Relaxed structures: Imma SiB3(010) on P42/mnm GeO2(110)

1 cell of SiB3(010) on 3 of GeO2(110), with [001] along [1-10]; the film is strained by +3.3% and +0.4% in the plane and −0.5% along its normal. The learned potential PET-MAD placed the film on the substrate, for up to three pairs of terminations. DFT then relaxed up to 6 Å on each side of the interface, with the rest of the substrate held and the rest of the film rigid, and the same atoms of each slab alone.

The interface (96 B, 36 Ge, 72 O and 32 Si atoms), relaxed in r2SCAN+rVV10:
236
Lattice="0 6.2219 0 -8.6258 0 0 0 0 57.6" pbc="T T F"
O -5.753 0.003 6.778
O -2.878 0.003 6.778
O -0.003 0.003 6.778
O -7.189 1.957 7.876
O -4.314 1.957 7.876
O -1.438 1.957 7.876
O -7.19 4.259 7.867
O -4.315 4.259 7.867
O -1.44 4.259 7.867
Ge -7.191 6.22 7.853
Ge -4.315 6.22 7.853
Ge -1.44 6.22 7.853
Ge -5.752 3.109 8.163
Ge -2.877 3.109 8.163
Ge -0.002 3.109 8.163
O -5.75 6.217 9.218
O -2.875 6.217 9.218
O 0 6.217 9.218
O -5.751 3.111 9.96
O -2.876 3.111 9.96
O -0.001 3.111 9.96
O -7.189 1.223 11.144
O -4.313 1.223 11.144
O -1.438 1.223 11.144
O -7.188 4.997 11.149
O -4.313 4.997 11.149
O -1.438 4.997 11.149
Ge -5.751 6.221 11.091
Ge -2.876 6.221 11.091
Ge 0 6.221 11.091
Ge -7.188 3.11 11.199
Ge -4.313 3.11 11.199
Ge -1.438 3.11 11.199
O -5.751 3.111 12.356
O -2.875 3.111 12.356
O 0 3.111 12.356
O -5.751 0 13.047
O -2.875 0 13.047
O 0 0 13.047
Ge -7.188 0 14.257
Ge -4.313 0 14.257
Ge -1.438 0 14.257
O -7.188 1.901 14.257
O -4.313 1.901 14.257
O -1.438 1.901 14.257
Ge -5.751 3.111 14.257
Ge -2.875 3.111 14.257
Ge 0 3.111 14.257
O -7.188 4.321 14.257
O -4.313 4.321 14.257
O -1.438 4.321 14.257
O -5.751 0 15.467
O -2.875 0 15.467
O 0 0 15.467
O -5.751 3.111 16.158
O -2.875 3.111 16.158
O 0 3.111 16.158
Ge -5.751 0 17.368
Ge -2.875 0 17.368
Ge 0 0 17.368
O -7.188 1.21 17.368
O -4.313 1.21 17.368
O -1.438 1.21 17.368
Ge -7.188 3.111 17.368
Ge -4.313 3.111 17.368
Ge -1.438 3.111 17.368
O -7.188 5.012 17.368
O -4.313 5.012 17.368
O -1.438 5.012 17.368
O -5.751 3.111 18.578
O -2.875 3.111 18.578
O 0 3.111 18.578
O -5.751 0 19.269
O -2.875 0 19.269
O 0 0 19.269
O -1.451 1.914 20.437
Ge -4.325 6.22 20.433
Ge -7.244 0.008 20.545
Ge -1.389 0.014 20.471
O -7.187 1.907 20.475
O -4.303 1.903 20.486
Ge -5.756 3.101 20.482
Ge -2.861 3.103 20.462
Ge -0.012 3.114 20.503
O -7.18 4.317 20.518
O -4.297 4.316 20.538
O -1.464 4.322 20.5
O -5.736 0.022 21.738
O -0.041 0.016 21.669
O -2.866 0.085 21.652
O -5.73 3.025 22.384
O -0.075 3.059 22.388
O -2.802 2.992 22.481
Ge -2.777 6.197 23.415
O -4.179 5.001 23.493
Ge -7.29 3.045 23.579
Ge -4.247 3.162 23.551
O -7.354 4.947 23.592
Ge -5.928 6.025 23.578
O -7.269 1.175 23.669
Ge -1.399 3.083 23.783
O -1.459 5.018 23.82
O -1.45 1.157 23.874
O -4.069 1.187 24.058
Ge -0.008 6.22 24.372
O -5.719 3.322 24.669
O -8.611 3.071 24.883
O -2.882 3.197 25.02
Si -4.986 0.518 25.566
Si -5.544 2.633 26.179
Si -3.329 3.082 26.721
Si -0.033 6.177 26.839
B -4.002 6.176 27.211
B -6.931 3.055 27.369
B -2.122 6.173 27.439
B -8.591 3.043 27.615
B -3.152 1.381 27.831
B -7.821 4.531 27.807
B -3.191 4.758 27.795
B -7.832 1.579 27.884
B -4.789 0.925 28.622
B -4.809 5.214 28.587
B -6.21 2.06 28.697
B -6.218 4.1 28.656
B -1.844 0.925 28.915
B -0.576 2.082 28.929
B -0.583 4.033 28.878
B -1.857 5.181 28.882
B -7.661 4.507 29.637
B -3.397 4.744 29.605
B -3.382 1.352 29.66
B -7.651 1.656 29.701
B -6.694 3.09 30.118
B -4.351 6.162 30.084
B -8.552 3.081 30.245
B -2.489 6.157 30.225
Si -3.42 3.049 30.676
Si -7.631 6.19 30.713
Si -5.72 3.477 31.881
Si -1.059 3.475 31.878
Si -5.353 5.779 31.88
Si -1.39 5.774 31.882
Si -3.381 3.052 33.064
Si -7.693 6.202 33.069
B -6.765 3.1 33.585
B -0.011 3.095 33.587
B -4.306 6.156 33.586
B -2.433 6.162 33.589
B -3.37 1.346 34.064
B -7.703 1.69 34.064
B -7.694 4.498 34.136
B -3.379 4.756 34.136
B -4.873 0.936 34.97
B -1.881 0.933 34.979
B -6.196 2.095 34.969
B -0.564 2.097 34.978
B -6.193 4.043 35.018
B -0.561 4.047 35.029
B -4.877 5.208 35.019
B -1.884 5.206 35.03
B -3.377 1.386 35.864
B -7.693 1.647 35.861
B -7.681 4.454 35.934
B -3.39 4.8 35.932
B -8.618 3.043 36.412
B -6.747 3.05 36.411
B -4.323 6.203 36.41
B -2.452 6.21 36.414
Si -3.375 3.092 36.929
Si -7.697 6.164 36.926
Si -5.372 0.364 38.116
Si -1.407 0.366 38.118
Si -5.703 2.663 38.119
Si -1.04 2.668 38.118
Si -3.38 3.092 39.306
Si -7.694 6.163 39.302
B -8.619 3.045 39.824
B -6.746 3.051 39.827
B -4.324 6.206 39.825
B -2.452 6.211 39.822
B -7.683 4.457 40.302
B -3.39 4.801 40.302
B -3.381 1.387 40.373
B -7.692 1.645 40.373
B -6.194 4.044 41.217
B -0.56 4.047 41.208
B -4.877 5.208 41.216
B -1.884 5.206 41.207
B -4.874 0.936 41.267
B -1.881 0.932 41.256
B -6.197 2.095 41.267
B -0.564 2.097 41.256
B -7.69 4.497 42.101
B -3.38 4.758 42.099
B -3.368 1.343 42.171
B -7.703 1.689 42.17
B -0.01 3.092 42.648
B -4.305 6.154 42.649
B -2.434 6.161 42.648
B -6.765 3.099 42.652
Si -3.384 3.053 43.163
Si -7.688 6.203 43.167
Si -5.72 3.477 44.356
Si -1.059 3.475 44.353
Si -5.353 5.779 44.355
Si -1.39 5.774 44.357
Si -3.383 3.05 45.523
Si -7.689 6.206 45.525
B -8.614 3.104 46.061
B -6.751 3.11 46.062
B -2.463 6.149 46.062
B -4.324 6.151 46.059
B -3.394 1.349 46.521
B -7.675 1.69 46.52
B -7.687 4.514 46.6
B -3.395 4.744 46.599
B -4.894 0.93 47.444
B -1.886 0.944 47.411
B -6.182 2.099 47.447
B -0.56 2.081 47.42
B -6.192 4.06 47.509
B -0.564 4.058 47.478
B -4.891 5.21 47.505
B -1.888 5.195 47.485
B -3.39 1.41 48.32
B -7.682 1.625 48.315
B -7.711 4.486 48.406
B -3.382 4.771 48.406
B -6.891 3.046 48.73
B -4.176 6.214 48.723
B -8.606 3.042 48.894
B -2.459 6.209 48.894
Si -3.196 3.083 49.386
Si -8.03 6.179 49.362
Si -1.264 2.55 50.388
Si -1.276 0.243 50.589

The strained slab of Imma SiB3(010) alone (96 B and 32 Si atoms), relaxed in r2SCAN+rVV10:
128
Lattice="0 6.2219 0 -8.6258 0 0 0 0 38.4" pbc="T T F"
Si -5.728 2.814 6.473
Si -5.912 0.559 7.183
Si -8.047 6.064 7.715
Si -3.973 2.953 7.943
B -6.73 2.946 8.357
B -4.363 6.126 8.393
B -2.578 6.106 8.455
B -8.444 2.935 8.631
B -3.462 4.663 8.838
B -3.41 1.309 8.941
B -7.69 1.468 8.938
B -7.719 4.418 8.852
B -1.932 5.084 9.738
B -1.91 0.828 9.804
B -0.598 1.965 9.828
B -0.61 3.937 9.773
B -6.236 3.961 9.791
B -4.913 5.11 9.801
B -4.899 0.845 9.862
B -6.219 1.999 9.867
B -3.384 1.244 10.747
B -7.743 4.403 10.668
B -3.409 4.648 10.664
B -7.723 1.573 10.752
B -6.805 3.001 11.22
B -0.053 2.983 11.217
B -2.454 6.047 11.2
B -4.324 6.057 11.22
Si -3.384 2.951 11.735
Si -7.731 6.093 11.744
Si -5.757 3.372 12.925
Si -1.097 3.37 12.923
Si -5.39 5.673 12.925
Si -1.428 5.669 12.926
Si -3.419 2.947 14.109
Si -7.731 6.097 14.113
B -6.802 2.995 14.629
B -0.049 2.99 14.632
B -4.343 6.051 14.63
B -2.471 6.056 14.634
B -3.407 1.241 15.108
B -7.74 1.585 15.108
B -7.731 4.393 15.18
B -3.417 4.651 15.18
B -4.911 0.831 16.015
B -1.918 0.828 16.024
B -6.234 1.989 16.014
B -0.602 1.992 16.023
B -6.231 3.938 16.062
B -0.598 3.941 16.074
B -4.914 5.103 16.063
B -1.921 5.101 16.074
B -3.415 1.281 16.908
B -7.731 1.542 16.906
B -7.718 4.349 16.978
B -3.427 4.694 16.977
B -6.785 2.945 17.455
B -0.029 2.938 17.456
B -4.36 6.098 17.455
B -2.49 6.104 17.459
Si -3.413 2.987 17.973
Si -7.734 6.059 17.97
Si -5.409 0.259 19.16
Si -1.444 0.261 19.163
Si -5.74 2.558 19.164
Si -1.077 2.562 19.162
Si -7.732 6.058 20.346
Si -3.418 2.986 20.351
B -6.784 2.945 20.871
B -0.031 2.94 20.868
B -4.362 6.1 20.869
B -2.489 6.106 20.867
B -7.72 4.352 21.346
B -3.427 4.696 21.346
B -3.418 1.282 21.418
B -7.73 1.54 21.418
B -4.911 0.83 22.311
B -1.918 0.827 22.3
B -6.234 1.99 22.312
B -0.601 1.992 22.301
B -6.231 3.939 22.261
B -0.598 3.942 22.253
B -4.914 5.103 22.26
B -1.921 5.1 22.251
B -7.728 4.392 23.146
B -3.418 4.652 23.143
B -3.405 1.238 23.216
B -7.74 1.583 23.214
B -6.803 2.994 23.696
B -0.047 2.986 23.692
B -4.342 6.049 23.694
B -2.472 6.056 23.693
Si -3.421 2.947 24.208
Si -7.726 6.098 24.211
Si -5.757 3.372 25.4
Si -1.097 3.37 25.398
Si -5.39 5.673 25.4
Si -1.428 5.669 25.401
Si -3.42 2.945 26.568
Si -7.726 6.1 26.57
B -6.788 3.004 27.106
B -0.025 2.999 27.106
B -4.361 6.046 27.104
B -2.5 6.044 27.107
B -3.431 1.243 27.565
B -7.713 1.584 27.564
B -7.725 4.409 27.644
B -3.432 4.639 27.643
B -4.931 0.825 28.489
B -1.923 0.839 28.456
B -6.219 1.993 28.491
B -0.597 1.976 28.464
B -0.602 3.953 28.523
B -4.928 5.105 28.55
B -1.925 5.09 28.529
B -6.229 3.955 28.553
B -3.427 1.305 29.364
B -7.72 1.519 29.359
B -7.748 4.38 29.45
B -3.419 4.665 29.45
B -6.928 2.941 29.775
B -4.213 6.109 29.767
B -0.017 2.937 29.938
B -2.497 6.104 29.939
Si -3.233 2.978 30.431
Si -8.067 6.074 30.407
Si -1.301 2.445 31.433
Si -1.313 0.138 31.634
